Relaxed structures: P63/mmc C(0001) on P6/mmm HfB2(10-11)

13 cells of C(0001) on 5 of HfB2(10-11), with [2-750] along [10-1-2]; the film is strained by +2.1% and −0.4% in the plane and +0.3% along its normal. The learned potential PET-MAD placed the film on the substrate, for up to three pairs of terminations. DFT then relaxed up to 6 Å on each side of the interface, with the rest of the substrate held and the rest of the film rigid, and the same atoms of each slab alone.

The interface (B60C104Hf30), relaxed in r2SCAN+rVV10:
194
Lattice="0 8.8179 0 -7.8319 -4.4089 0 0 0 38.4" pbc="T T F"
B -7.83 -2.134 7.038
B -4.697 -2.134 7.038
B -6.264 2.275 7.038
B -3.131 2.275 7.038
B -1.565 6.684 7.038
Hf -7.831 0.425 7.296
Hf -4.698 0.425 7.296
Hf -1.565 0.425 7.296
Hf -6.265 4.834 7.296
Hf -3.132 4.834 7.296
B -6.264 -1.507 7.519
B -3.131 -1.507 7.519
B -7.83 2.902 7.519
B -4.697 2.902 7.519
B -1.565 2.902 7.519
B -6.266 -0.364 9.049
B -3.133 -0.364 9.049
B -4.699 4.045 9.049
B -1.566 4.045 9.049
B 0 8.454 9.049
Hf -4.7 -2.281 9.435
Hf -6.266 2.128 9.435
Hf -3.133 2.128 9.435
Hf -0.001 2.128 9.435
Hf -1.567 6.537 9.435
B -4.7 0.213 9.734
B -1.567 0.213 9.734
B -6.266 4.622 9.734
B -3.134 4.622 9.734
B -0.001 4.622 9.734
B -6.265 -3.082 11.184
B -4.699 1.327 11.184
B -1.566 1.327 11.184
B -3.132 5.736 11.184
B 0 5.736 11.184
Hf -6.266 -0.593 11.536
Hf -3.133 -0.593 11.536
Hf -4.699 3.816 11.536
Hf -1.566 3.816 11.536
Hf 0 8.225 11.536
B -4.699 -2.526 11.884
B -6.266 1.883 11.884
B -3.133 1.883 11.884
B 0 1.883 11.884
B -1.566 6.292 11.884
B -4.699 -1.413 13.31
B -6.266 2.996 13.31
B -3.133 2.996 13.31
B 0 2.996 13.31
B -1.566 7.405 13.31
Hf -6.264 -3.346 13.668
Hf -7.831 1.063 13.668
Hf -4.698 1.063 13.668
Hf -1.565 1.062 13.668
Hf -3.131 5.471 13.668
B -6.264 -0.847 14.013
B -3.131 -0.848 14.013
B -7.83 3.562 14.013
B -4.697 3.561 14.013
B -1.564 3.561 14.013
B -6.266 0.258 15.478
B -3.133 0.258 15.477
B -0.001 0.258 15.477
B -4.699 4.667 15.478
B -1.567 4.668 15.477
Hf -4.7 -1.662 15.772
Hf -6.267 2.747 15.772
Hf -3.133 2.748 15.771
Hf -0.001 2.748 15.77
Hf -1.567 7.158 15.77
B -7.829 0.827 16.186
B -4.694 0.827 16.185
B -1.563 0.827 16.186
B -6.262 5.236 16.186
B -3.128 5.235 16.186
B -6.265 -2.424 17.666
B -4.698 1.982 17.667
B -1.566 1.985 17.661
B -3.132 6.392 17.664
B 0 6.395 17.663
Hf -6.267 0.025 17.955
Hf -3.132 0.023 17.964
Hf -0.005 0.026 17.959
Hf -4.697 4.432 17.96
Hf -1.569 4.433 17.963
B -7.831 -1.789 18.156
B -4.696 -1.793 18.157
B -6.262 2.619 18.156
B -3.13 2.614 18.159
B -1.566 7.026 18.157
C -1.973 4.565 21.242
C -6.194 -3.233 21.325
C -7.596 -2.9 21.299
C -5.186 -2.223 21.317
C -2.776 -1.55 21.275
C -5.593 -0.864 21.322
C -6.993 -0.525 21.324
C -3.18 -0.188 21.252
C -4.582 0.151 21.303
C -0.77 0.491 21.262
C -7.392 0.837 21.298
C -2.174 0.83 21.251
C -4.981 1.513 21.322
C -6.384 1.852 21.324
C -2.576 2.189 21.28
C -3.976 2.525 21.294
C -0.168 2.866 21.31
C -6.794 3.207 21.329
C -1.569 3.204 21.279
C -4.386 3.884 21.285
C -5.787 4.223 21.327
C -3.378 4.902 21.268
C -0.964 5.58 21.269
C -3.785 6.261 21.297
C -1.374 6.939 21.284
C -0.361 7.95 21.297
C -7.655 -3.057 24.603
C -5.245 -2.379 24.603
C -6.646 -2.041 24.605
C -4.237 -1.362 24.604
C -7.052 -0.682 24.604
C -1.828 -0.685 24.599
C -4.642 -0.004 24.604
C -6.043 0.334 24.603
C -2.233 0.673 24.603
C -3.634 1.012 24.602
C -6.45 1.692 24.603
C -1.225 1.69 24.601
C -4.041 2.37 24.602
C -5.442 2.708 24.606
C -1.631 3.048 24.598
C -3.032 3.385 24.602
C -5.848 4.065 24.604
C -0.622 4.064 24.6
C -7.249 4.402 24.602
C -3.439 4.743 24.602
C -4.84 5.081 24.603
C -1.029 5.421 24.601
C -2.43 5.759 24.602
C -0.02 6.437 24.604
C -2.836 7.117 24.6
C -0.426 7.795 24.6
C -6.127 -3.391 27.942
C -7.53 -3.054 27.941
C -5.12 -2.376 27.941
C -5.524 -1.017 27.942
C -6.927 -0.68 27.941
C -3.114 -0.338 27.942
C -4.517 -0.002 27.941
C -0.704 0.34 27.942
C -7.332 0.679 27.942
C -2.108 0.676 27.941
C -4.922 1.357 27.942
C -6.325 1.694 27.941
C -2.512 2.036 27.942
C -3.915 2.372 27.941
C -0.102 2.714 27.942
C -6.729 3.053 27.942
C -1.505 3.05 27.941
C -4.319 3.732 27.942
C -5.722 4.068 27.941
C -1.909 4.41 27.942
C -3.313 4.746 27.941
C -0.903 5.425 27.941
C -3.717 6.106 27.942
C -1.307 6.784 27.942
C -2.71 7.12 27.941
C -0.3 7.799 27.941
C -7.512 -3.072 31.456
C -5.103 -2.394 31.456
C -6.506 -2.058 31.456
C -4.096 -1.379 31.456
C -6.91 -0.698 31.456
C -1.686 -0.701 31.456
C -4.5 -0.02 31.456
C -5.903 0.316 31.456
C -2.09 0.658 31.456
C -3.493 0.995 31.456
C -6.307 1.676 31.456
C -1.084 1.673 31.456
C -7.711 2.012 31.456
C -3.898 2.354 31.456
C -5.301 2.691 31.456
C -1.488 3.032 31.456
C -2.891 3.369 31.456
C -5.705 4.05 31.456
C -0.481 4.047 31.456
C -7.108 4.386 31.456
C -3.295 4.728 31.456
C -4.698 5.065 31.456
C -0.885 5.407 31.456
C -2.288 5.743 31.456
C -2.693 7.102 31.456
C -0.283 7.78 31.456

The strained slab of P63/mmc C(0001) alone (C104), relaxed in r2SCAN+rVV10:
104
Lattice="0 8.8179 0 -7.8319 -4.4089 0 0 0 24" pbc="T T F"
C -6.206 -3.338 6.969
C -7.606 -2.997 6.967
C -5.198 -2.32 6.968
C -5.604 -0.963 6.97
C -7.004 -0.624 6.969
C -3.192 -0.283 6.969
C -4.594 0.053 6.968
C -0.78 0.394 6.971
C -7.408 0.732 6.968
C -2.181 0.733 6.968
C -5 1.411 6.969
C -6.401 1.75 6.969
C -2.588 2.09 6.97
C -3.99 2.427 6.968
C -0.179 2.768 6.968
C -6.806 3.106 6.969
C -1.579 3.107 6.969
C -4.396 3.786 6.969
C -5.798 4.124 6.968
C -1.984 4.465 6.968
C -3.386 4.803 6.969
C -0.976 5.482 6.97
C -3.796 6.161 6.969
C -1.381 6.839 6.968
C -2.783 7.176 6.968
C -0.373 7.856 6.968
C -7.688 -2.999 10.344
C -5.277 -2.321 10.345
C -7.087 -0.626 10.345
C -4.675 0.054 10.347
C -6.077 0.39 10.35
C -2.265 0.732 10.347
C -3.665 1.072 10.349
C -6.482 1.747 10.348
C -1.256 1.748 10.349
C -4.072 2.429 10.349
C -5.474 2.766 10.347
C -1.663 3.106 10.348
C -3.064 3.445 10.348
C -5.88 4.125 10.348
C -0.654 4.123 10.349
C -3.472 4.801 10.347
C -1.061 5.478 10.349
C -0.052 6.495 10.349
C -2.868 7.173 10.345
C -0.457 7.856 10.348
C -6.678 -1.983 10.353
C -4.268 -1.305 10.352
C -1.86 -0.626 10.351
C -7.28 4.464 10.352
C -4.872 5.141 10.351
C -2.461 5.816 10.35
C -6.239 -3.309 13.726
C -7.642 -2.973 13.726
C -5.232 -2.295 13.726
C -5.636 -0.935 13.726
C -7.039 -0.599 13.726
C -3.227 -0.257 13.726
C -4.63 0.08 13.726
C -0.817 0.421 13.726
C -7.444 0.761 13.726
C -2.22 0.758 13.726
C -5.034 1.439 13.726
C -6.437 1.775 13.726
C -2.624 2.117 13.726
C -4.027 2.454 13.726
C -0.214 2.796 13.726
C -6.841 3.135 13.726
C -1.617 3.132 13.726
C -4.431 3.813 13.726
C -5.835 4.149 13.726
C -2.022 4.491 13.726
C -3.425 4.828 13.726
C -1.015 5.506 13.726
C -3.829 6.187 13.726
C -1.419 6.865 13.726
C -2.822 7.202 13.726
C -0.412 7.88 13.726
C -7.625 -2.991 17.24
C -5.215 -2.313 17.24
C -6.618 -1.976 17.24
C -4.208 -1.298 17.24
C -7.022 -0.617 17.24
C -1.798 -0.62 17.24
C -4.612 0.062 17.24
C -6.015 0.398 17.24
C -2.202 0.74 17.24
C -3.606 1.076 17.24
C -6.42 1.757 17.24
C -1.196 1.754 17.24
C -7.823 2.094 17.24
C -4.01 2.436 17.24
C -5.413 2.772 17.24
C -1.6 3.114 17.24
C -3.003 3.45 17.24
C -5.817 4.131 17.24
C -0.593 4.129 17.24
C -7.22 4.468 17.24
C -3.407 4.81 17.24
C -4.811 5.146 17.24
C -0.998 5.488 17.24
C -2.401 5.824 17.24
C -2.805 7.184 17.24
C -0.395 7.862 17.24
